Relaxed surfaces of PdPAs (Pbcn)

Miller indices refer to the conventional cell with roughly a = 12.6 Å, b = 5.9 Å, c = 5.9 Å. A slab's termination, or an adsorbate's site, needn't be the most stable one. Unless it was free, the lattice is the bulk crystal's, which may come from another functional.

A (100) slab (8 As, 8 P and 8 Pd atoms), relaxed in RPBE:
24
Lattice="6.0873 0 0 0 6.0895 0 0 0 24.3524" pbc="T T F"
As 3.083 3.726 7.326
Pd 2.298 1.44 7.702
P 4.464 0.72 8.024
Pd 5.269 4.596 8.013
P 1.445 5.317 7.971
As 0.118 2.337 8.205
P 4.539 0.719 10.216
P 1.572 5.395 10.164
Pd 0.655 1.485 10.72
Pd 3.772 4.625 10.725
As 3.041 2.25 11.213
As 0.045 3.871 11.184
As 6.085 0.799 13.138
As 3.088 5.268 13.168
Pd 3.699 1.565 13.631
Pd 0.729 4.514 13.627
P 1.495 2.331 14.135
P 4.616 3.744 14.187
As 3.162 0.712 16.146
P 1.421 2.329 16.327
Pd 2.225 4.543 16.339
P 4.489 3.822 16.38
Pd 5.342 1.609 16.649
As 0.039 5.413 17.026

A (100) slab with H added as an adsorbate (8 As, 1 H, 8 P and 8 Pd atoms), relaxed in RPBE with the first 16 atoms held:
25
Lattice="6.0873 0 0 0 6.0895 0 0 0 24.3524" pbc="T T F"
As 3.083 3.726 6.076
Pd 2.298 1.44 6.452
P 1.445 5.317 6.721
P 4.464 0.72 6.774
Pd 5.269 4.596 6.763
As 0.118 2.337 6.955
P 1.572 5.395 8.914
P 4.539 0.719 8.966
Pd 0.655 1.485 9.47
Pd 3.772 4.625 9.475
As 0.045 3.871 9.934
As 3.041 2.25 9.963
As 6.085 0.799 11.888
As 3.088 5.268 11.918
Pd 3.699 1.565 12.381
Pd 0.729 4.514 12.377
P 1.481 2.337 12.912
P 4.634 3.753 12.932
As 3.117 0.71 14.948
P 1.389 2.328 15.124
P 4.433 3.78 15.137
Pd 2.212 4.522 15.22
Pd 5.3 1.611 15.48
As 6.051 5.384 15.831
H 5.877 5.069 17.329

A (100) slab with H added as an adsorbate (8 As, 1 H, 8 P and 8 Pd atoms), relaxed in RPBE with the first 16 atoms held:
25
Lattice="6.0873 0 0 0 6.0895 0 0 0 24.3524" pbc="T T F"
As 3.083 3.726 6.076
Pd 2.298 1.44 6.452
P 1.445 5.317 6.721
P 4.464 0.72 6.774
Pd 5.269 4.596 6.763
As 0.118 2.337 6.955
P 1.572 5.395 8.914
P 4.539 0.719 8.966
Pd 0.655 1.485 9.47
Pd 3.772 4.625 9.475
As 0.045 3.871 9.934
As 3.041 2.25 9.963
As 6.085 0.799 11.888
As 3.088 5.268 11.918
Pd 3.699 1.565 12.381
Pd 0.729 4.514 12.377
P 1.483 2.326 12.906
P 4.624 3.759 12.968
H 0.673 5.211 14.557
As 3.206 0.727 14.906
P 1.432 2.3 15.116
P 4.462 3.831 15.201
Pd 2.229 4.545 15.16
Pd 5.338 1.639 15.554
As 6.016 5.422 16.108
